Relaxed surfaces of Zr5CN4 (R-3m)

Miller indices refer to the conventional cell with roughly a = 3.2 Å, c = 39.5 Å. A slab's termination, or an adsorbate's site, needn't be the most stable one. Unless it was free, the lattice is the bulk crystal's, which may come from another functional.

A (1 0 -1 10) slab (5 C, 20 N and 25 Zr atoms), relaxed in PBEsol:
50
Lattice="3.2405 0 0 0 16.1657 0 0 0 24.2165" pbc="T T F"
N 0 3.171 7.506
N 0 6.34 7.51
C 0 9.629 7.472
N 0 12.961 7.506
N 0 16.124 7.513
Zr 1.62 8 7.624
Zr 1.62 11.259 7.578
Zr 1.62 14.535 7.649
Zr 1.62 1.573 7.686
Zr 1.62 4.768 7.674
Zr 0 3.168 9.846
N 1.62 4.791 9.829
Zr 0 6.392 9.828
N 1.62 8 9.796
Zr 0 9.643 9.81
C 1.62 11.262 9.773
Zr 0 12.874 9.842
N 1.62 14.528 9.778
Zr 0 16.154 9.843
N 1.62 1.573 9.86
Zr 1.62 1.588 12.127
N 0 3.188 12.119
Zr 1.62 4.798 12.108
N 0 6.408 12.098
Zr 1.62 8.008 12.089
N 0 9.608 12.099
Zr 1.62 11.256 12.096
C 0 12.881 12.108
Zr 1.62 14.506 12.121
N 0 16.154 12.117
N 1.62 1.597 14.42
Zr 0 3.205 14.388
N 1.62 4.806 14.387
Zr 0 6.429 14.37
N 1.62 8.024 14.356
Zr 0 9.609 14.373
N 1.62 11.234 14.438
Zr 0 12.888 14.375
C 1.62 14.5 14.443
Zr 0 16.119 14.407
Zr 1.62 4.828 16.542
Zr 1.62 8.023 16.531
Zr 1.62 1.596 16.592
Zr 1.62 11.227 16.567
Zr 1.62 14.503 16.638
N 0 3.257 16.707
N 0 6.425 16.711
N 0 9.638 16.704
N 0 12.801 16.711
C 0 16.133 16.744

A (10-17) slab (10 C, 40 N and 50 Zr atoms), relaxed in PBEsol with the first 36 atoms held:
100
Lattice="6.4809 0 0 -1.6202 14.7208 0 0 0 27.567" pbc="T T F"
C 0 6.736 11.523
C 3.24 6.736 11.523
Zr 1.62 8.333 11.774
Zr 4.861 8.333 11.774
N 0 9.978 12.002
N 3.24 9.978 12.002
Zr 1.62 11.553 12.264
Zr 4.861 11.553 12.264
N 0 13.126 12.527
N 3.24 13.126 12.527
Zr 0 0 12.779
Zr 3.24 0 12.779
N 1.62 1.595 13.032
N 4.861 1.595 13.032
Zr 0 3.168 13.295
Zr 3.24 3.168 13.295
N 1.62 4.743 13.557
N 4.861 4.743 13.557
Zr 0 6.387 13.785
Zr 3.24 6.387 13.785
C 1.62 7.985 14.036
C 4.861 7.985 14.036
Zr 0 9.582 14.287
Zr 3.24 9.582 14.287
N 1.62 11.226 14.515
N 4.861 11.226 14.515
Zr 0 12.801 14.777
Zr 3.24 12.801 14.777
N 1.62 14.374 15.04
N 4.861 14.374 15.04
Zr 1.62 1.248 15.293
Zr 4.861 1.248 15.293
N 0 2.843 15.545
N 3.24 2.843 15.545
Zr 1.62 4.416 15.808
Zr 4.861 4.416 15.808
N 0.001 11.018 7.639
Zr 1.549 12.346 7.912
Zr 4.928 12.345 7.915
N 0 13.901 8.034
N 3.239 13.916 7.988
Zr -0.02 0.719 8.425
Zr 3.259 0.718 8.429
N 1.618 2.271 8.522
N 4.861 2.275 8.504
Zr -0.001 3.87 8.88
Zr 3.24 3.874 8.883
C 1.621 5.465 8.984
C 4.86 5.466 8.986
Zr -0.001 7.044 9.332
Zr 3.239 7.05 9.33
N 1.632 8.692 9.5
N 4.85 8.692 9.503
Zr -0.001 10.209 9.604
Zr 3.24 10.2 9.795
N 1.607 11.872 9.994
N 4.872 11.871 9.997
Zr -0.003 13.486 10.324
Zr 3.242 13.485 10.306
N 0 0.366 10.532
N 3.24 0.364 10.537
Zr 1.62 1.934 10.811
Zr 4.86 1.938 10.82
N 0 3.521 11.023
N 3.238 3.522 11.017
Zr 1.618 5.135 11.307
Zr 4.862 5.136 11.307
N -0.001 6.003 16.111
N 3.241 6.013 16.093
Zr 1.622 7.646 16.276
Zr 4.86 7.645 16.275
C 0.001 9.224 16.578
C 3.241 9.224 16.579
Zr 1.619 10.827 16.769
Zr 4.862 10.828 16.762
N 0.001 12.442 17.055
N 3.241 12.443 17.058
Zr 1.619 14.037 17.236
Zr 4.863 14.047 17.253
N 1.632 0.912 17.585
N 4.85 0.91 17.585
Zr 0.003 2.596 17.754
Zr 3.239 2.583 17.934
N 1.616 4.143 18.082
N 4.866 4.141 18.073
Zr 0.002 5.702 18.221
Zr 3.24 5.7 18.208
N 1.618 7.234 18.582
N 4.863 7.234 18.574
Zr 0.002 8.886 18.744
Zr 3.241 8.887 18.749
C 1.622 10.469 19.086
C 4.861 10.467 19.088
Zr -0.016 12.069 19.178
Zr 3.258 12.069 19.179
N 1.622 13.671 19.517
N 4.862 13.658 19.567
Zr 1.691 0.483 19.661
Zr 4.791 0.486 19.66
N 3.241 1.811 19.929
